Relaxed structures from a DFT study of an ordered monolayer of the phosphonic acid C8H19O3P (R-PO(OH)2 → RPO3H* + H*, R = octyl, H* on a surface anion) on bare rutile TiO2(110)

They can include metastable forms, forms that only their symmetry keeps from distorting, and reference structures, such as a clean host or a free molecule. Many lattices were held, and may come from another functional. Learned potentials proposed many of the starting structures, and made any amorphous part.

A slab (16 C, 42 H, 32 O, 2 P and 12 Ti atoms), relaxed in rev-vdW-DF2 with the first 18 atoms held:
104
Lattice="4.7614 3.4867 0 -3.8299 5.23 0 0 0 42" pbc="T T F"
H -3.136 5.734 1
H -0.756 7.477 1
H -0.01 4.998 1.433
H 2.371 6.741 1.433
O -1.346 6.812 1.391
O 1.035 8.555 1.391
O -1.915 2.615 2.001
O 0.466 4.358 2.001
Ti 0 0 3.27
Ti 2.381 1.743 3.27
O 0.441 1.895 3.27
Ti -0.725 3.487 3.27
O 2.821 3.639 3.27
O -1.89 5.078 3.27
Ti 1.656 5.23 3.27
O 0.491 6.821 3.27
O -1.915 2.615 4.538
O 0.466 4.358 4.538
O 0.004 0.005 5.314
O -1.434 6.981 5.315
Ti -1.909 2.622 6.539
O -1.468 4.511 6.523
O 0.916 6.256 6.539
O 0.027 2.462 6.561
O 2.417 4.213 6.571
Ti 0.473 4.366 6.629
Ti -2.627 6.106 6.555
Ti -0.244 7.852 6.563
O -3.79 5.208 7.884
O -1.444 6.967 7.876
O -1.932 2.673 8.526
O 0.422 4.403 8.534
O 2.822 3.69 9.735
Ti -0.045 0.074 9.839
Ti 2.362 1.787 9.82
O 0.424 1.915 9.848
Ti -0.787 3.54 9.799
Ti 1.682 5.327 9.893
O 0.458 6.82 9.884
O -1.884 5.127 9.967
O -1.904 2.626 11.053
O 0.527 4.276 11.142
H 0.973 3.596 11.707
O 2.362 2.133 11.841
O 4.551 3.45 11.87
H -1.38 2.755 12.459
P -0.239 7.757 12.698
H -2.667 5.081 12.856
O 0.667 6.563 13.107
O -0.867 2.868 13.342
O -2.065 5.177 13.655
H 0.383 5.797 13.799
H 2.374 4.202 13.886
C 3.083 3.414 14.187
P -1.148 4.073 14.301
H 4.006 3.926 14.518
O 0.133 4.765 14.711
H 1.513 2.164 15.004
C 2.486 2.572 15.33
H 1.888 6.353 15.385
H -0.697 6.935 15.546
C -1.957 3.372 15.734
H -1.28 2.579 16.1
H 1.704 4.299 16.354
H -2.909 5.177 16.472
C 2.294 3.405 16.604
C -2.273 4.359 16.857
H 3.282 3.758 16.965
H -1.338 4.83 17.211
H 0.64 2.222 17.345
H 0.848 6.68 17.637
C 1.582 2.657 17.736
C 1.787 7.135 18.012
H 2.194 1.799 18.072
H 2.417 6.289 18.348
H 0.638 4.407 18.578
H -0.09 0.162 18.881
C 1.254 3.558 18.93
C -3.287 4.545 19.206
H 2.191 4.006 19.318
H -2.348 4.994 19.585
H -0.41 2.399 19.694
H -0.158 6.828 19.944
C 0.525 2.854 20.077
C 0.78 7.271 20.334
H 1.14 2.012 20.448
H 1.414 6.417 20.634
H -0.43 4.624 20.86
C 0.189 3.79 21.238
H 3.657 3.747 21.263
H 1.123 4.254 21.608
C 0.459 8.119 21.562
H -3.366 5.07 21.963
H -1.483 2.655 22.065
H -1.165 6.874 22.26
C -0.533 3.108 22.399
C -0.247 7.336 22.671
H 0.08 2.304 22.837
H 0.399 6.496 22.99
H -0.77 3.826 23.201
H 2.557 3.797 23.593
C 3.226 2.969 23.88
H 4.13 3.416 24.328
H 2.719 2.384 24.663

A slab (16 C, 42 H, 32 O, 2 P and 12 Ti atoms), relaxed in rev-vdW-DF2 with the first 18 atoms held:
104
Lattice="4.7614 3.4867 0 -3.8299 5.23 0 0 0 42" pbc="T T F"
H -3.136 5.734 1
H -0.756 7.477 1
H -0.01 4.998 1.433
H 2.371 6.741 1.433
O -1.346 6.812 1.391
O 1.035 8.555 1.391
O -1.915 2.615 2.001
O 0.466 4.358 2.001
Ti 0 0 3.27
Ti 2.381 1.743 3.27
O 0.441 1.895 3.27
Ti -0.725 3.487 3.27
O 2.821 3.639 3.27
O -1.89 5.078 3.27
Ti 1.656 5.23 3.27
O 0.491 6.821 3.27
O -1.915 2.615 4.538
O 0.466 4.358 4.538
O 0.01 0.014 5.312
O 2.384 1.747 5.314
Ti -1.913 2.621 6.548
O -1.47 4.511 6.536
O 0.915 6.257 6.519
Ti -0.244 7.85 6.544
O 0.026 2.462 6.578
O 2.417 4.213 6.568
Ti 0.467 4.365 6.64
Ti -2.628 6.106 6.559
O -1.427 6.972 7.87
O 0.957 8.678 7.879
O 0.438 4.437 8.539
O 2.793 6.157 8.533
O 0.396 1.93 9.707
Ti -0.055 0.095 9.82
Ti 2.358 1.79 9.802
O 2.812 3.676 9.827
Ti 1.628 5.325 9.831
Ti -0.823 3.508 9.891
O -1.877 5.126 9.898
O 0.448 6.85 9.981
O 2.85 6.095 11.062
O 0.542 4.269 11.151
H 1.057 3.591 11.664
O 1.984 1.935 11.815
O 0.078 0.245 11.862
H 2.662 5.651 12.552
P -2.568 6.1 12.674
H 0.742 7.588 12.716
O -1.709 4.853 13.048
O 0.407 6.876 13.343
O 2.462 5.294 13.487
H -0.879 4.874 13.692
H 0.106 2.535 13.956
C 0.639 1.603 14.197
P 1.213 5.878 14.241
H -0.12 0.884 14.556
O 0.243 4.785 14.635
H 2.305 2.736 14.988
C 1.712 1.848 15.268
H -1.422 6.226 15.303
H -2.078 3.87 15.412
C 1.795 6.768 15.697
H 0.988 7.483 15.944
C 1.138 2.021 16.676
H 0.524 2.939 16.73
H 2.911 5.186 16.685
H 0.463 1.17 16.899
C 2.093 5.893 16.916
H 1.205 5.279 17.155
H 2.901 2.931 17.553
H -0.935 6.39 17.585
C 2.251 2.05 17.729
H -1.379 3.848 17.89
C -2.289 3.26 18.126
H 1.669 7.487 18.312
C 1.755 2.07 19.174
H 3.509 5.186 19.203
H 1.095 1.195 19.342
H 1.127 2.966 19.34
C 2.707 5.925 19.389
H 1.796 5.335 19.615
H 3.548 2.92 20.045
H -0.311 6.38 20.024
C -0.942 7.273 20.201
H -0.792 3.895 20.371
C -1.689 3.287 20.605
H -2.503 4.01 20.806
H -0.61 1.731 21.637
C 2.398 2.032 21.65
H 1.756 2.916 21.821
H -2.079 6.378 21.803
C -1.42 2.453 21.854
H 2.447 5.328 22.088
H 0.344 6.358 22.534
H 0.345 8.138 22.562
C -0.295 7.246 22.67
H -0.168 3.916 22.832
C -1.04 3.282 23.08
H -1.865 3.979 23.319
H -0.675 7.231 23.704
H 0.136 1.752 24.096
C -0.718 2.42 24.3
H 3.185 5.271 24.573
H -0.462 3.033 25.177

A slab (16 C, 42 H, 32 O, 2 P and 12 Ti atoms), relaxed in rev-vdW-DF2 with the first 18 atoms held:
104
Lattice="4.7614 3.4867 0 -3.8299 5.23 0 0 0 42" pbc="T T F"
H -3.136 5.734 1
H -0.756 7.477 1
H -0.01 4.998 1.433
H 2.371 6.741 1.433
O -1.346 6.812 1.391
O 1.035 8.555 1.391
O -1.915 2.615 2.001
O 0.466 4.358 2.001
Ti 0 0 3.27
Ti 2.381 1.743 3.27
O 0.441 1.895 3.27
Ti -0.725 3.487 3.27
O 2.821 3.639 3.27
O -1.89 5.078 3.27
Ti 1.656 5.23 3.27
O 0.491 6.821 3.27
O -1.915 2.615 4.538
O 0.466 4.358 4.538
O -3.807 5.232 5.312
O -1.439 6.969 5.311
Ti -1.91 2.615 6.545
O 2.425 4.209 6.548
O 0.914 6.247 6.535
Ti -0.24 7.842 6.546
O 0.026 2.453 6.569
Ti 0.483 4.353 6.643
O -1.461 4.507 6.558
Ti -2.614 6.103 6.557
O -1.427 6.984 7.865
O 0.95 8.689 7.879
O 0.493 4.369 8.548
O 2.79 6.119 8.531
Ti 2.388 1.807 9.821
O 0.424 1.908 9.756
Ti -0.779 3.44 9.803
O -1.862 5.1 9.831
Ti -3.786 5.243 9.805
O 2.842 3.666 9.878
Ti 1.676 5.262 9.911
O 0.485 6.844 9.943
O -1.89 2.61 11.07
O 0.444 4.342 11.146
O 2.165 1.804 11.794
H -0.101 4.7 11.892
O -3.604 5.387 11.908
H 2.774 5.594 12.592
P -2.418 6.041 12.683
H 0.863 7.588 12.724
O -1.503 4.82 13.098
O 0.556 6.824 13.33
O 2.62 5.294 13.555
H -0.734 4.868 13.847
H 0.277 2.508 13.897
C 0.801 1.585 14.188
P 1.361 5.887 14.284
H 0.028 0.891 14.566
O 0.388 4.803 14.714
H 2.455 2.745 14.959
C 1.855 1.871 15.266
H -1.943 3.909 15.439
H -1.281 6.251 15.354
C 1.918 6.825 15.72
H 1.111 7.556 15.918
H 0.64 3.027 16.65
C 1.25 2.105 16.652
H 2.995 5.279 16.801
H 0.566 1.266 16.895
C 2.179 6.001 16.982
H 1.281 5.406 17.229
H 3.005 3.036 17.522
C 2.335 2.178 17.73
H -0.862 6.5 17.657
H -1.295 3.985 17.914
C -2.218 3.422 18.158
H -3.015 4.181 18.288
C 1.798 2.29 19.155
H -1.229 1.905 19.336
H 1.186 3.209 19.251
H 1.111 1.442 19.351
C 2.737 6.151 19.467
H 1.812 5.587 19.704
H 3.587 3.141 20.031
H -0.323 6.605 20.114
C 2.897 2.295 20.218
H -0.751 4.141 20.402
C -1.67 3.571 20.644
H -2.47 4.325 20.782
C 2.363 2.385 21.648
H 1.748 3.299 21.747
H 1.68 1.534 21.831
H -0.669 2.041 21.787
C -1.459 2.799 21.944
H 2.382 5.719 22.188
H 4.146 3.248 22.564
H 0.243 6.702 22.647
C -0.364 7.621 22.705
H -0.174 4.263 22.875
C -1.079 3.681 23.132
H -1.88 4.424 23.309
H 3.054 2.457 23.725
H -0.005 2.155 24.26
C -0.827 2.876 24.406
H 3.038 5.787 24.693
H -0.559 3.525 25.254

A slab (16 C, 44 H, 45 O, 2 P and 18 Ti atoms), relaxed in rev-vdW-DF2 with the first 27 atoms held:
125
Lattice="-8.5913 1.7433 0 1.4492 -6.9734 0 0 0 42" pbc="T T F"
H -6.449 -4.726 1
H -4.068 -2.983 1
H -1.687 -1.239 1
H -3.322 -5.462 1.433
H -0.941 -3.719 1.433
O -4.658 -3.648 1.391
O -2.277 -1.905 1.391
H -7.152 -0.232 1.433
O -8.488 1.582 1.391
O -0.466 -4.358 2.001
O -6.676 -0.872 2.001
O -4.296 0.872 2.001
O -5.202 -5.382 3.27
Ti -1.656 -5.23 3.27
O -2.821 -3.639 3.27
Ti -4.761 -3.487 3.27
Ti 0.725 -3.487 3.27
O -6.701 -3.335 3.27
O -0.441 -1.895 3.27
Ti -2.381 -1.743 3.27
O -4.321 -1.591 3.27
Ti -5.486 0 3.27
Ti 0 0 3.27
O -1.94 0.152 3.27
O -0.466 -4.358 4.538
O -6.676 -0.872 4.538
O -4.296 0.872 4.538
O -4.729 -3.511 5.315
O -2.353 -1.769 5.309
O -8.559 1.722 5.313
O -0.891 -6.278 6.524
O -7.089 -2.783 6.516
Ti -3.541 -2.642 6.542
O -4.709 -1.04 6.53
Ti -1.156 -0.883 6.527
Ti -5.923 -4.364 6.565
Ti -0.434 -4.378 6.62
O -2.384 -4.221 6.578
O -0.003 -2.477 6.581
Ti -6.649 -0.888 6.621
Ti -4.274 0.845 6.571
O -6.219 1.007 6.571
O -7.14 -5.217 7.877
O -4.76 -3.489 7.885
O -2.365 -1.746 7.861
O -0.38 -4.439 8.529
O -6.609 -0.937 8.543
O -4.271 0.83 8.529
Ti -1.622 -5.313 9.77
O -2.776 -3.684 9.781
Ti -4.715 -3.529 9.833
O -0.374 -1.935 9.765
Ti -2.334 -1.829 9.76
Ti -8.555 1.691 9.799
O -5.19 -5.429 9.858
Ti -7.735 -1.735 9.881
O -4.255 -1.639 9.928
O -1.922 0.103 9.88
O -6.676 -3.386 9.956
Ti -5.41 0 9.984
O -2.769 -6.116 11.084
O -0.498 -4.302 11.135
O -6.632 -0.895 11.12
H -1.012 -3.631 11.649
O -4.592 -3.64 11.812
O -2.045 -1.953 11.86
O -0.211 -0.183 11.917
H -3.225 0.505 12.269
H -5.813 -1.207 12.432
P -1.444 -0.784 12.661
H -6.77 -4.392 12.83
O -2.532 0.304 12.992
P -5.04 -3.097 13.157
O -5.204 -1.535 13.192
O -6.41 -3.742 13.556
H -3.66 -5.596 13.894
H -7.567 -0.38 13.947
H -0.291 -3.304 13.977
H -2.863 -3.175 13.998
C -0.926 -1.244 14.323
C -3.834 -3.488 14.416
C 0.084 -2.384 14.465
C -3.795 -4.974 14.797
H -0.523 -0.314 14.763
H -1.853 -1.468 14.879
H -4.762 -5.264 15.247
H -1.693 -5.017 15.294
H -4.044 -2.859 15.299
H -3.966 -0.396 15.483
H 0.906 -4.733 15.635
H -6.318 -1.88 15.681
C -2.659 -5.239 15.786
C 0.359 -2.672 15.946
C -7.286 -2.106 16.165
C -4.078 0.308 16.329
H -7.818 -0.018 16.423
H -0.603 -2.875 16.457
H -2.749 -4.532 16.636
H -5.052 0.074 16.803
H -1.981 0.311 16.865
H -2.82 -2.054 17.166
H -6.602 -4.544 17.251
H -5.177 -3.499 17.288
C -2.956 0.101 17.348
C -7.048 -2.463 17.631
C -6.146 -3.688 17.79
C -2.927 -1.295 17.967
H 0.574 -4.401 18.13
H -1.61 -6.124 18.158
H -6.597 -1.602 18.163
H -3.901 -1.502 18.453
H -0.832 -1.281 18.491
H -1.669 -3.654 18.822
H -4.028 -5.175 18.869
H -6.93 0.772 18.869
C -1.801 -1.483 18.984
C -5.884 -4.09 19.241
C -5.004 -5.335 19.357
C -1.781 -2.881 19.602
H -6.85 -4.267 19.749
H -5.409 -3.244 19.772
H -1.902 -0.723 19.782
H -2.72 -3.09 20.142
H -0.948 -3.002 20.312
H -4.814 -5.606 20.407

A slab (16 C, 44 H, 45 O, 2 P and 18 Ti atoms), relaxed in rev-vdW-DF2 with the first 27 atoms held:
125
Lattice="7.142 5.2301 0 -3.8299 5.23 0 0 0 42" pbc="T T F"
H -3.136 5.734 1
H -0.756 7.477 1
H 1.625 9.221 1
H -0.01 4.998 1.433
H 2.371 6.741 1.433
O -1.346 6.812 1.391
H 4.751 8.485 1.433
O 1.035 8.555 1.391
O 3.415 10.299 1.391
O -1.915 2.615 2.001
O 0.466 4.358 2.001
O 2.846 6.102 2.001
Ti 0 0 3.27
Ti 2.381 1.743 3.27
O 0.441 1.895 3.27
Ti -0.725 3.487 3.27
Ti 4.761 3.487 3.27
O 2.821 3.639 3.27
O -1.89 5.078 3.27
Ti 1.656 5.23 3.27
O 5.202 5.382 3.27
O 0.491 6.821 3.27
Ti 4.037 6.973 3.27
O 2.871 8.565 3.27
O -1.915 2.615 4.538
O 0.466 4.358 4.538
O 2.846 6.102 4.538
O -3.802 5.206 5.307
O -1.412 6.953 5.315
O 0.955 8.688 5.317
O 0.049 2.446 6.522
O 2.432 4.193 6.517
O 4.803 5.925 6.524
Ti -2.608 6.09 6.521
Ti 2.14 9.566 6.538
Ti -1.891 2.592 6.626
Ti 0.492 4.339 6.583
O -1.448 4.499 6.579
Ti 2.866 6.081 6.591
O 0.925 6.239 6.576
Ti -0.229 7.836 6.576
O 3.302 7.978 6.569
O 2.373 1.765 7.88
O -3.818 5.22 7.851
O 0.939 8.715 7.893
O 0.558 4.308 8.527
O 2.892 6.042 8.546
O 5.276 7.769 8.525
O -1.829 5.042 9.729
Ti 3.356 10.379 9.747
Ti -0.599 3.516 9.792
Ti -1.436 6.938 9.804
Ti 4.043 6.861 9.794
O 2.918 8.51 9.8
Ti 0.98 8.637 9.85
O 0.424 1.826 9.896
O 5.27 5.353 9.933
O 0.498 6.776 9.873
O 2.868 3.584 9.95
Ti 1.694 5.185 10.043
O 0.466 4.315 11.074
O 2.915 6.099 11.113
O -1.926 2.673 11.182
H -2.46 3.402 11.601
O -3.449 4.958 11.835
O 1.072 8.62 11.845
O -1.646 6.777 11.905
H -0.843 2.191 12.249
H 3.729 5.873 12.419
P 0.962 0.907 12.638
H 2.653 2.703 12.795
O -0.139 1.973 12.957
P 4.401 3.967 13.157
O 4.316 5.533 13.199
O 2.962 3.418 13.472
H -2.048 3.533 13.911
H 1.703 6.615 13.935
H -0.554 4.475 13.966
H 2.691 8.957 14.146
C -2.368 5.646 14.294
C -1.546 4.366 14.438
C 1.67 8.72 14.489
H -1.835 6.514 14.724
C 1.547 7.23 14.84
H -3.311 5.56 14.861
H 0.518 7.024 15.188
H 5.278 4.125 15.366
H 2.429 4.695 15.527
H 3.574 6.935 15.533
H -1.097 1.894 15.556
H 0.388 2.805 15.845
C -1.418 3.995 15.918
C 2.545 6.817 15.923
C -0.66 2.697 16.181
H -2.435 3.909 16.349
C 2.34 5.377 16.392
H -0.933 4.827 16.466
H 1.304 5.259 16.764
H 2.453 7.504 16.788
H 3.227 2.839 17.037
H 4.355 5.109 17.139
H 6.742 5.399 17.308
C 3.315 4.953 17.49
H 1.086 1.06 17.655
C -0.702 2.283 17.652
C 0.022 0.971 17.947
C 3.139 3.498 17.924
H 5.384 7.423 17.972
H -0.268 3.089 18.276
H 2.109 3.354 18.306
H 3.194 5.616 18.369
H 0.199 6.145 18.556
H 1.337 8.423 18.596
C 4.143 3.052 18.987
H 3.559 8.87 19.08
C -0.072 0.543 19.411
C 0.123 6.828 19.419
H -2.103 4.538 19.468
C -3.178 4.458 19.698
H 6.004 5.683 19.692
H 4.061 3.716 19.868
H -0.87 6.678 19.873
H 0.343 1.345 20.05
H 0.88 6.52 20.158
H 3.866 9.389 20.753

A slab (16 C, 44 H, 45 O, 2 P and 18 Ti atoms), relaxed in rev-vdW-DF2 with the first 27 atoms held:
125
Lattice="-8.5913 1.7433 0 1.4492 -6.9734 0 0 0 42" pbc="T T F"
H -6.449 -4.726 1
H -4.068 -2.983 1
H -1.687 -1.239 1
H -3.322 -5.462 1.433
H -0.941 -3.719 1.433
O -4.658 -3.648 1.391
O -2.277 -1.905 1.391
H -7.152 -0.232 1.433
O -8.488 1.582 1.391
O -0.466 -4.358 2.001
O -6.676 -0.872 2.001
O -4.296 0.872 2.001
O -5.202 -5.382 3.27
Ti -1.656 -5.23 3.27
O -2.821 -3.639 3.27
Ti -4.761 -3.487 3.27
Ti 0.725 -3.487 3.27
O -6.701 -3.335 3.27
O -0.441 -1.895 3.27
Ti -2.381 -1.743 3.27
O -4.321 -1.591 3.27
Ti -5.486 0 3.27
Ti 0 0 3.27
O -1.94 0.152 3.27
O -0.466 -4.358 4.538
O -6.676 -0.872 4.538
O -4.296 0.872 4.538
O -4.729 -3.508 5.308
O -2.349 -1.765 5.314
O -8.56 1.715 5.301
O -0.884 -6.266 6.529
Ti -5.928 -4.386 6.508
O -7.107 -2.785 6.519
O -4.713 -1.034 6.516
Ti -6.652 -0.905 6.543
Ti -0.448 -4.384 6.595
O -2.387 -4.228 6.566
Ti -3.551 -2.621 6.603
O 0.005 -2.481 6.582
Ti -1.194 -0.916 6.575
Ti -4.269 0.863 6.579
O -6.212 1.003 6.582
O -7.128 -5.218 7.851
O -4.756 -3.466 7.876
O -2.37 -1.752 7.878
O -6.596 -0.976 8.515
O -4.217 0.822 8.546
O -0.455 -4.414 8.553
O -5.125 -5.421 9.714
Ti -5.445 -0.029 9.681
Ti 0.735 -3.58 9.827
Ti -4.724 -3.534 9.825
O -0.381 -1.938 9.756
Ti -8.559 1.666 9.763
O -2.809 -3.711 9.876
O -6.683 -3.369 9.867
O -4.278 -1.633 9.944
O -1.886 0.113 9.921
Ti -1.57 -5.252 9.99
Ti -2.329 -1.81 9.951
O -0.409 -4.379 11.102
O -6.696 -0.804 11.104
O -4.313 0.816 11.147
H -7.177 -0.116 11.63
O -2.14 -1.863 11.81
O -8.232 1.574 11.781
O -4.95 -3.634 11.909
H -4.205 0.206 11.933
H 0.609 -4.757 12.348
H -4.655 -1.971 12.539
P -6.173 -4.272 12.645
O -7.224 -3.153 12.996
O -4.226 -1.194 13.005
P -2.638 -1.455 13.244
H -2.706 -3.807 13.569
O -2.03 -0.237 13.83
H -6.603 0.054 13.847
H -3.802 -5.782 13.966
H -0.317 -3.087 14.168
C -2.493 -2.951 14.233
C -5.76 -4.876 14.283
C -6.228 0.93 14.408
H -6.75 -5.145 14.698
H -5.404 -3.996 14.851
C -1.13 -3.111 14.917
H -1.164 -5.269 14.984
H -3.289 -2.911 14.998
H -5.414 -1.49 15.505
H -0.963 -2.252 15.594
C -1.079 -4.426 15.693
H -4.08 -0.337 15.656
H -7.517 -2.779 15.874
C -6.041 0.538 15.879
C -5.061 -0.615 16.084
H -7.026 0.271 16.309
H -4.238 -5.55 16.445
H -1.961 -4.479 16.363
C 0.185 -4.611 16.529
H -1.292 0.208 16.479
C 0.2 -5.964 17.241
H -4.224 -3.039 17.154
H 0.266 -3.796 17.277
H -2.905 -1.862 17.283
C -4.878 -1.015 17.548
H -6.252 -4.319 17.571
C -3.876 -2.156 17.728
H -0.728 -6.065 17.84
H -5.853 -1.307 17.983
H -0.054 -1.361 18.065
H -4.532 -0.137 18.129
C -7.186 -4.433 18.155
H -2.956 -4.594 18.768
C -0.047 -0.57 18.84
H -7.162 -3.637 18.925
H -1.652 -3.396 18.932
C -3.658 -2.57 19.183
H -6.496 1.07 19.235
C -2.636 -3.699 19.328
H -0.992 -0.691 19.402
H -4.624 -2.881 19.621
H -3.326 -1.689 19.763
C -7.45 0.965 19.777
H -7.463 -0.036 20.237
H -2.501 -3.995 20.38
H -6.004 -5.264 20.59

A slab (8 C, 23 H, 29 O, 1 P and 12 Ti atoms), relaxed in rev-vdW-DF2 with the first 18 atoms held:
73
Lattice="4.7614 3.4867 0 -3.8299 5.23 0 0 0 42" pbc="T T F"
H -3.136 5.734 1
H -0.756 7.477 1
H -0.01 4.998 1.433
H 2.371 6.741 1.433
O -1.346 6.812 1.391
O 1.035 8.555 1.391
O -1.915 2.615 2.001
O 0.466 4.358 2.001
Ti 0 0 3.27
Ti 2.381 1.743 3.27
O 0.441 1.895 3.27
Ti -0.725 3.487 3.27
O 2.821 3.639 3.27
O -1.89 5.078 3.27
Ti 1.656 5.23 3.27
O 0.491 6.821 3.27
O -1.915 2.615 4.538
O 0.466 4.358 4.538
O -3.8 5.216 5.315
O -1.428 6.946 5.313
O 0.042 2.447 6.549
O 2.429 4.195 6.521
Ti 0.494 4.341 6.525
Ti -2.622 6.084 6.55
O -1.442 4.504 6.587
O 0.915 6.231 6.564
Ti -0.254 7.82 6.56
Ti -1.9 2.6 6.668
O 2.381 1.783 7.886
O 0.952 8.677 7.869
O 0.563 4.315 8.53
O 2.859 6.052 8.55
O -1.811 5.061 9.737
Ti -0.619 3.484 9.766
Ti -3.758 5.163 9.78
O 0.404 1.827 9.859
O 0.505 6.77 9.894
Ti -1.4 6.949 9.862
O 2.907 3.632 9.963
Ti 1.656 5.119 9.953
O 0.475 4.295 11.043
O -1.912 2.688 11.234
H -2.431 3.43 11.652
O 2.161 1.661 11.827
O -3.397 5.004 11.838
H -0.792 2.157 12.393
P 1.055 0.948 12.638
O -0.099 1.926 13.093
H -0.362 4.623 13.172
H 0.004 6.221 13.803
C -0.541 5.287 14.034
C -2.036 5.606 14.173
H 1.737 3.74 14.323
H -2.61 4.719 14.495
H -2.206 6.389 14.932
H 2.068 5.32 15.035
C 1.526 4.369 15.208
C 0.024 4.639 15.294
H -0.503 3.682 15.476
H -0.062 7.961 15.558
H 4.119 4.326 16.235
H -0.185 5.279 16.174
C 3.559 3.389 16.425
C 2.064 3.699 16.472
H 1.501 2.761 16.655
H 1.981 6.967 16.823
H 1.854 4.346 17.346
H -2.425 5.079 17.513
C -3.018 4.161 17.657
C 0.249 7.962 17.704
H -0.321 7.032 17.89
H 3.865 3.395 18.562
H -2.672 3.682 18.586

A slab (8 C, 23 H, 29 O, 1 P and 12 Ti atoms), relaxed in rev-vdW-DF2 with the first 18 atoms held:
73
Lattice="4.7614 3.4867 0 -3.8299 5.23 0 0 0 42" pbc="T T F"
H -3.136 5.734 1
H -0.756 7.477 1
H -0.01 4.998 1.433
H 2.371 6.741 1.433
O -1.346 6.812 1.391
O 1.035 8.555 1.391
O -1.915 2.615 2.001
O 0.466 4.358 2.001
Ti 0 0 3.27
Ti 2.381 1.743 3.27
O 0.441 1.895 3.27
Ti -0.725 3.487 3.27
O 2.821 3.639 3.27
O -1.89 5.078 3.27
Ti 1.656 5.23 3.27
O 0.491 6.821 3.27
O -1.915 2.615 4.538
O 0.466 4.358 4.538
O -3.809 5.229 5.317
O -1.443 6.968 5.314
Ti 0.474 4.364 6.526
O 0.923 6.252 6.533
O 0.049 2.469 6.575
O 2.406 4.193 6.553
O -1.465 4.503 6.561
Ti -2.628 6.094 6.551
Ti -0.258 7.828 6.56
Ti -1.905 2.603 6.668
O 4.746 3.496 7.871
O -1.394 6.938 7.887
O 0.477 4.432 8.531
O 2.826 6.095 8.552
O 0.47 1.948 9.74
Ti -0.021 0.06 9.781
Ti -0.675 3.56 9.767
Ti 2.391 1.771 9.863
O 2.797 3.638 9.898
O -1.946 5.035 9.86
Ti 1.571 5.237 9.953
O 0.532 6.876 9.963
O 0.428 4.359 11.043
O -1.825 2.568 11.235
H -1.273 1.849 11.653
O -0.065 0.454 11.84
O -1.573 6.76 11.829
H -1.996 3.801 12.402
P -2.59 5.926 12.641
O -2.008 4.53 13.102
H 0.476 3.467 13.166
H 2.113 3.339 13.792
C 1.059 3.101 14.027
C 0.915 1.579 14.172
H 0.264 5.741 14.312
H -0.104 1.299 14.494
H 1.609 1.185 14.933
H 1.875 5.585 15.016
C 0.806 5.352 15.196
C 0.614 3.839 15.287
H 3.746 2.755 15.547
H -0.456 3.623 15.474
H 1.165 3.451 16.166
H 1.548 7.842 16.215
C 0.487 7.589 16.411
C 0.335 6.07 16.461
H -0.728 5.814 16.65
H 3.415 5.003 16.811
H 0.893 5.677 17.333
H 0.29 1.379 17.49
C -0.762 1.087 17.642
C 3.853 3.054 17.692
H 2.796 2.788 17.885
H 0.597 7.883 18.547
H -1.109 1.562 18.573

A slab (8 C, 23 H, 29 O, 1 P and 12 Ti atoms), relaxed in rev-vdW-DF2 with the first 18 atoms held:
73
Lattice="-6.2106 3.4867 0 -4.7614 -3.4867 0 0 0 42" pbc="T T F"
H -10.278 0.504 1
H -7.898 2.247 1
H -7.152 -0.232 1.433
H -4.771 1.511 1.433
O -8.488 1.582 1.391
O -6.107 3.325 1.391
O -6.676 -0.872 2.001
O -4.296 0.872 2.001
Ti -2.381 -1.743 3.27
O -4.321 -1.591 3.27
O -9.032 -0.152 3.27
Ti -5.486 0 3.27
Ti 0 0 3.27
O -1.94 0.152 3.27
O -6.651 1.591 3.27
Ti -3.105 1.743 3.27
O -6.676 -0.872 4.538
O -4.296 0.872 4.538
O -10.957 0.002 5.312
O -8.578 1.742 5.314
Ti -6.663 -0.874 6.543
O -8.598 -0.717 6.541
O -6.231 1.013 6.539
Ti -7.387 2.623 6.543
O -4.726 -1.027 6.56
O -2.345 0.717 6.561
Ti -9.77 0.856 6.568
Ti -4.297 0.868 6.636
O -8.573 1.741 7.876
O -6.185 3.461 7.876
O -6.678 -0.862 8.534
O -4.326 0.915 8.541
Ti -7.88 -1.684 9.78
Ti -2.411 -1.678 9.788
O -4.347 -1.573 9.764
Ti -4.77 -3.479 9.862
O -9.013 -0.134 9.865
Ti -5.579 -0.034 9.935
O -1.93 0.169 9.854
O -6.658 1.606 9.933
O -6.72 -0.874 11.085
O -4.229 0.791 11.157
H -3.7 0.136 11.677
O -2.687 -1.602 11.844
O -10.771 0.137 11.845
H -7.83 -0.545 12.357
P -9.595 0.752 12.637
O -8.514 -0.324 13.065
H -5.345 -0.705 13.193
H -3.943 0.019 14.005
C -4.72 -0.763 14.101
C -4.047 -2.141 14.198
H -6.629 1.211 14.432
H -4.776 -2.908 14.512
H -3.234 -2.137 14.941
H -6.461 -1.166 15.309
C -5.598 -0.474 15.32
C -6.109 0.966 15.379
H -5.247 1.659 15.445
H -1.806 -0.538 15.726
H -5.034 -0.698 16.247
H -7.914 0.504 16.472
C -7.051 1.195 16.562
C -1.352 -0.856 16.687
H -0.496 -0.173 16.856
H -3.372 1.078 16.962
H -6.538 0.911 17.501
H -3.219 -1.368 17.647
C -2.375 -0.669 17.809
C -2.902 0.762 17.909
H -6.848 -2.014 18.122
H -3.655 0.865 18.706
H -1.917 -0.968 18.77
